Relaxed structures: Y4AlCl5

One point defect at a time was put into Y4AlCl5: Cl vacancy (site 3 of 3); Y vacancy (next to 2 Al and 4 Cl); Al interstitial. The perfect cell has 30 atoms. Its lattice was held, and the atoms relaxed.

Y4AlCl5 (P-1), relaxed in r2SCAN:
{"group": "P-1", "cell": {"a": 3.84, "b": 8.314, "c": 9.114, "alpha": 77.17, "beta": 77.84, "gamma": 90.0}, "sites": [["Al", "1a", 0, 0, 0], ["Cl", "1c", 0, 0.5, 0], ["Cl", "2i", 0.3235, 0.1444, 0.3531], ["Cl", "2i", 0.3306, 0.6735, 0.3385], ["Y", "2i", 0.1573, 0.0889, 0.6855], ["Y", "2i", 0.4979, 0.7552, 0.0044]]}

Y4AlCl5 (P-1), relaxed in PBEsol:
{"group": "P-1", "cell": {"a": 3.733, "b": 8.298, "c": 8.897, "alpha": 78.16, "beta": 77.89, "gamma": 90.0}, "sites": [["Al", "1a", 0, 0, 0], ["Cl", "1c", 0, 0.5, 0], ["Cl", "2i", 0.3239, 0.1537, 0.3493], ["Cl", "2i", 0.3322, 0.6753, 0.3335], ["Y", "2i", 0.1619, 0.0856, 0.6792], ["Y", "2i", 0.4988, 0.7517, 0.0022]]}

A neutral Cl vacancy (site 3 of 3) in Y4AlCl5 (P-1), 30-atom cell, relaxed in r2SCAN:
29
Lattice="1.8875 -3.84 -8.0972 8.909 5.76 -0.0015 8.909 -5.76 -0.0015" pbc="T T T"
Al 10.783 -9.529 -8.092
Al 10.78 -5.834 -8.087
Y 13.436 -5.748 -7.363
Y 4.53 -3.854 -7.361
Y 13.448 -1.914 -7.396
Cl 7.4 -3.884 -6.917
Cl 16.276 -1.922 -6.887
Cl 7.397 0.041 -6.921
Y 10.377 -3.859 -6.137
Y 10.372 0.027 -6.132
Y 10.429 -7.689 -6.024
Cl 13.192 -3.822 -5.459
Cl 13.191 -0.014 -5.452
Cl 4.318 -1.921 -5.434
Cl 9.906 -1.913 -4.071
Cl 9.895 -5.755 -4.044
Cl 9.836 1.907 -4.022
Cl 15.396 -1.917 -2.639
Cl 6.488 -0.005 -2.641
Y 9.327 -3.834 -2.062
Y 9.321 -0.027 -1.965
Y 9.318 3.861 -1.968
Cl 3.39 -1.901 -1.203
Cl 12.299 -0.015 -1.196
Cl 12.322 -3.838 -1.132
Y 6.24 -2.015 -0.816
Y 15.153 0.096 -0.817
Y 6.263 1.915 -0.692
Al 8.904 1.923 -0.004

A neutral Cl vacancy (site 3 of 3) in Y4AlCl5 (P-1), 30-atom cell, relaxed in PBEsol:
29
Lattice="1.7923 -3.7334 -8.1023 8.6988 5.6001 0.0542 8.6988 -5.6001 0.0542" pbc="T T T"
Y 4.402 -3.755 -7.398
Y 13.247 -1.864 -7.424
Y 13.103 -5.575 -7.341
Cl 7.19 -3.755 -6.775
Cl 7.188 0.014 -6.775
Cl 15.921 -1.867 -6.607
Y 10.093 -3.751 -6.081
Y 10.087 0.03 -6.072
Y 10.06 -7.48 -5.966
Cl 4.122 -1.869 -5.464
Cl 12.826 -3.693 -5.437
Cl 12.826 -0.035 -5.435
Cl 9.652 -5.58 -4.003
Cl 9.667 -1.863 -4.033
Cl 9.571 1.843 -3.975
Cl 15.016 -1.85 -2.496
Cl 6.322 -0.021 -2.549
Y 9.29 -3.724 -2.01
Y 9.092 -0.043 -1.956
Y 9.088 3.771 -1.967
Cl 3.278 -1.792 -1.308
Cl 11.974 -0.072 -1.249
Cl 12.011 -3.73 -1.137
Y 5.961 -1.92 -0.636
Y 14.66 0.046 -0.58
Y 6.089 1.864 -0.601
Al 8.65 -5.515 0.028
Al 8.649 -1.957 0.037
Al 8.758 1.875 0.037

A neutral Y vacancy (next to 2 Al and 4 Cl) in Y4AlCl5 (P-1), 30-atom cell, relaxed in r2SCAN:
29
Lattice="1.8875 -3.84 -8.0972 8.909 5.76 -0.0015 8.909 -5.76 -0.0015" pbc="T T T"
Al 10.755 -9.542 -8.049
Al 10.746 -5.278 -7.898
Al 10.729 -2.435 -7.89
Y 13.478 -5.735 -7.395
Y 4.477 -3.837 -7.382
Y 13.459 -1.929 -7.393
Cl 7.231 -3.838 -7.104
Cl 16.312 -1.821 -6.962
Cl 7.415 -0.09 -6.939
Y 10.357 -0.076 -6.19
Y 10.357 -7.552 -6.114
Cl 13.753 -3.83 -5.579
Cl 4.255 -1.883 -5.473
Cl 13.148 -0.02 -5.466
Cl 9.85 1.942 -4.088
Cl 9.845 -1.899 -4.047
Cl 9.824 -5.954 -3.796
Cl 6.451 -0.004 -2.739
Cl 6.57 -3.835 -2.639
Cl 15.474 -1.921 -2.635
Y 9.279 -0.004 -2.203
Y 9.333 -3.708 -1.887
Y 9.309 3.707 -1.786
Cl 12.246 -3.794 -1.224
Cl 3.342 -1.959 -1.213
Cl 12.393 0.008 -1.223
Y 6.262 -1.903 -0.777
Y 6.248 1.913 -0.78
Y 15.164 -0.005 -0.691

A neutral Y vacancy (next to 2 Al and 4 Cl) in Y4AlCl5 (P-1), 30-atom cell, relaxed in PBEsol:
29
Lattice="1.7923 -3.7334 -8.1023 8.6988 5.6001 0.0542 8.6988 -5.6001 0.0542" pbc="T T T"
Al 10.431 -9.275 -7.984
Al 10.442 -5.137 -7.842
Al 10.416 -2.367 -7.828
Y 13.169 -5.58 -7.38
Y 4.36 -3.73 -7.396
Y 13.14 -1.884 -7.368
Cl 7.044 -3.731 -7.002
Cl 15.891 -1.756 -6.813
Cl 7.207 -0.096 -6.848
Y 10.04 -0.075 -6.097
Y 10.048 -7.338 -6.024
Cl 13.347 -3.732 -5.529
Cl 4.088 -1.823 -5.488
Cl 12.769 -0.027 -5.43
Cl 9.609 -1.88 -3.992
Cl 9.594 1.902 -4.031
Cl 9.581 -5.747 -3.732
Cl 6.337 0 -2.694
Cl 6.416 -3.744 -2.577
Cl 15.115 -1.852 -2.516
Y 9.116 -0.008 -2.132
Y 9.116 -3.617 -1.849
Y 9.092 3.616 -1.749
Cl 11.952 -3.722 -1.211
Cl 3.257 -1.882 -1.247
Cl 12.043 0.008 -1.245
Y 6.073 -1.843 -0.726
Y 6.05 1.853 -0.729
Y 14.727 0 -0.564

A neutral Al interstitial in Y4AlCl5 (P-1), 30-atom cell, relaxed in r2SCAN:
{"group": "P-1", "cell": {"a": 9.158, "b": 10.609, "c": 10.609, "alpha": 114.23, "beta": 93.12, "gamma": 113.63}, "sites": [["Al", "2i", 0.0426, 0.8285, 0.798], ["Al", "2i", 0.0882, 0.601, 0.6254], ["Cl", "1d", 0.5, 0, 0], ["Cl", "2i", 0.1291, 0.4986, 0.888], ["Cl", "2i", 0.1472, 0.2062, 0.5486], ["Cl", "2i", 0.1613, 0.8759, 0.2103], ["Cl", "2i", 0.3147, 0.2987, 0.9662], ["Cl", "2i", 0.3264, 0.6172, 0.2814], ["Cl", "2i", 0.3303, 0.0028, 0.5697], ["Cl", "2i", 0.4521, 0.2966, 0.3478], ["Y", "2i", 0.0671, 0.3581, 0.0653], ["Y", "2i", 0.0887, 0.6979, 0.3864], ["Y", "2i", 0.0936, 0.0552, 0.7153], ["Y", "2i", 0.2076, 0.085, 0.0804], ["Y", "2i", 0.2534, 0.4499, 0.4433], ["Y", "2i", 0.3751, 0.8824, 0.7302]]}

A neutral Al interstitial in Y4AlCl5 (P-1), 30-atom cell, relaxed in PBEsol:
{"group": "P-1", "cell": {"a": 9.099, "b": 10.346, "c": 10.346, "alpha": 114.46, "beta": 93.51, "gamma": 112.52}, "sites": [["Al", "2i", 0.0396, 0.8306, 0.7958], ["Al", "2i", 0.0873, 0.5995, 0.6286], ["Cl", "1d", 0.5, 0, 0], ["Cl", "2i", 0.1329, 0.5008, 0.8881], ["Cl", "2i", 0.1633, 0.8751, 0.21], ["Cl", "2i", 0.1678, 0.2226, 0.5516], ["Cl", "2i", 0.3088, 0.2899, 0.9596], ["Cl", "2i", 0.323, 0.6151, 0.2836], ["Cl", "2i", 0.3379, 0.0092, 0.5704], ["Cl", "2i", 0.4556, 0.2968, 0.3471], ["Y", "2i", 0.0668, 0.3574, 0.0634], ["Y", "2i", 0.0849, 0.0514, 0.6972], ["Y", "2i", 0.0876, 0.7085, 0.3871], ["Y", "2i", 0.2113, 0.0843, 0.0823], ["Y", "2i", 0.2562, 0.4479, 0.4438], ["Y", "2i", 0.3743, 0.8814, 0.7278]]}
